Relaxed surfaces of Rh3ZnAl2 (P4/mmm)

Miller indices refer to the conventional cell with roughly a = 3.0 Å, c = 9.1 Å. A slab's termination, or an adsorbate's site, needn't be the most stable one. Unless it was free, the lattice is the bulk crystal's, which may come from another functional.

A (001) slab (4 Al, 6 Rh and 2 Zn atoms), relaxed in r2SCAN with the first 6 atoms held:
12
Lattice="2.9747 0 0 0 2.9747 0 0 0 30.7061" pbc="T T F"
Al 1.487 1.487 11.628
Rh 0 0 13.051
Zn 1.487 1.487 14.586
Rh 0 0 16.12
Al 1.487 1.487 17.543
Rh 0 0 19.061
Rh 0 0 7.285
Al 1.487 1.487 8.578
Rh 0 0 10.132
Al 1.487 1.487 20.566
Rh 0 0 22.027
Zn 1.487 1.487 23.473

A (001) slab (8 Al, 12 Rh and 4 Zn atoms), relaxed in r2SCAN:
24
Lattice="2.9747 0 0 0 5.9494 0 0 0 32.241" pbc="T T F"
Zn 1.487 4.462 7.291
Rh 0 0.011 8.738
Rh 0 2.964 8.738
Al 1.487 1.487 10.105
Al 1.487 4.462 10.112
Rh 0 0.001 11.66
Rh 0 2.974 11.66
Al 1.487 1.487 13.159
Al 1.487 4.462 13.157
Rh 0 0.001 14.59
Rh 0 2.974 14.59
Zn 1.487 1.487 16.121
Zn 1.487 4.462 16.12
Rh 0 2.975 17.651
Rh 0 5.949 17.651
Al 1.487 1.487 19.084
Al 1.487 4.462 19.082
Rh 0 2.975 20.581
Rh 0 5.949 20.581
Al 1.487 1.487 22.129
Al 1.487 4.462 22.136
Rh 0 2.985 23.503
Rh 0 5.939 23.503
Zn 1.487 1.487 24.95

A (103) slab (10 Al, 15 Rh and 5 Zn atoms), relaxed in r2SCAN:
30
Lattice="2.9747 0 0 0 12.6392 0 0 0 22.8269" pbc="T T F"
Zn 1.487 4.214 7.103
Al 1.487 0.017 7.223
Al 1.487 8.447 7.205
Rh 0 2.063 7.254
Rh 0 6.4 7.28
Rh 0 10.523 7.278
Zn 1.487 2.124 9.311
Rh 0 4.26 9.31
Al 1.487 6.321 9.286
Al 1.487 10.566 9.311
Rh 0 12.635 9.306
Rh 0 8.431 9.351
Zn 1.487 0.019 11.413
Rh 0 2.157 11.449
Al 1.487 4.213 11.365
Rh 0 6.338 11.413
Rh 0 10.519 11.378
Al 1.487 8.464 11.462
Rh 0 0.042 13.521
Al 1.487 2.11 13.516
Rh 0 4.246 13.476
Al 1.487 6.356 13.541
Rh 0 8.416 13.517
Zn 1.487 10.552 13.516
Rh 0 2.154 15.549
Rh 0 6.276 15.547
Al 1.487 0.021 15.604
Al 1.487 4.229 15.622
Rh 0 10.614 15.573
Zn 1.487 8.463 15.724

A (110) slab (10 Al, 15 Rh and 5 Zn atoms), relaxed in r2SCAN:
30
Lattice="4.2068 0 0 0 8.9505 0 0 0 22.7537" pbc="T T F"
Zn 0 4.475 7.099
Al 0 1.515 7.174
Rh 2.103 2.943 7.234
Rh 2.103 6.007 7.234
Al 0 7.436 7.174
Rh 2.103 0 7.255
Rh 0 0 9.305
Al 2.103 1.514 9.268
Rh 0 2.946 9.283
Zn 2.103 4.475 9.271
Rh 0 6.005 9.283
Al 2.103 7.437 9.268
Rh 2.103 0 11.377
Al 0 1.525 11.377
Rh 2.103 2.943 11.377
Zn 0 4.475 11.377
Rh 2.103 6.008 11.377
Al 0 7.425 11.377
Rh 0 0 13.449
Al 2.103 1.514 13.486
Rh 0 2.946 13.471
Zn 2.103 4.475 13.482
Rh 0 6.005 13.471
Al 2.103 7.437 13.486
Rh 2.103 0 15.498
Rh 2.103 2.943 15.52
Rh 2.103 6.007 15.52
Al 0 1.515 15.579
Al 0 7.436 15.579
Zn 0 4.475 15.655

A (102) slab (20 Al, 30 Rh and 10 Zn atoms), relaxed in r2SCAN:
60
Lattice="2.9747 0 0 0 21.4947 0 0 0 26.7267" pbc="T T F"
Zn 1.487 2.697 7.204
Rh 0 0.701 7.672
Rh 0 11.405 7.668
Al 1.487 20.222 8.043
Al 1.487 9.504 8.053
Rh 0 7.473 8.508
Rh 0 18.18 8.5
Al 1.487 5.437 8.756
Al 1.487 16.136 8.792
Rh 0 3.439 9.15
Rh 0 14.168 9.234
Zn 1.487 12.073 9.602
Zn 1.487 1.281 9.659
Rh 0 9.964 10.093
Rh 0 20.667 10.09
Al 1.487 7.916 10.484
Al 1.487 18.637 10.483
Rh 0 5.785 10.895
Rh 0 16.54 10.916
Al 1.487 3.72 11.249
Al 1.487 14.464 11.251
Rh 0 1.725 11.737
Rh 0 12.461 11.736
Zn 1.487 10.362 12.148
Zn 1.487 21.108 12.142
Rh 0 8.248 12.502
Rh 0 18.994 12.508
Al 1.487 6.234 12.956
Al 1.487 16.982 12.971
Rh 0 4.161 13.363
Rh 0 14.908 13.363
Al 1.487 2.087 13.771
Al 1.487 12.834 13.755
Rh 0 0.073 14.224
Rh 0 10.823 14.219
Zn 1.487 8.708 14.585
Zn 1.487 19.454 14.579
Rh 0 6.597 14.989
Rh 0 17.355 14.991
Al 1.487 4.601 15.478
Al 1.487 15.352 15.476
Rh 0 2.537 15.831
Rh 0 13.276 15.81
Al 1.487 0.405 16.243
Al 1.487 11.179 16.243
Rh 0 9.149 16.637
Rh 0 19.852 16.634
Zn 1.487 7.04 17.068
Zn 1.487 17.743 17.124
Rh 0 15.648 17.493
Rh 0 4.882 17.576
Al 1.487 13.68 17.935
Al 1.487 2.884 17.971
Rh 0 0.848 18.219
Rh 0 11.636 18.227
Al 1.487 9.594 18.684
Al 1.487 20.312 18.674
Rh 0 7.621 19.055
Rh 0 18.411 19.059
Zn 1.487 5.625 19.523
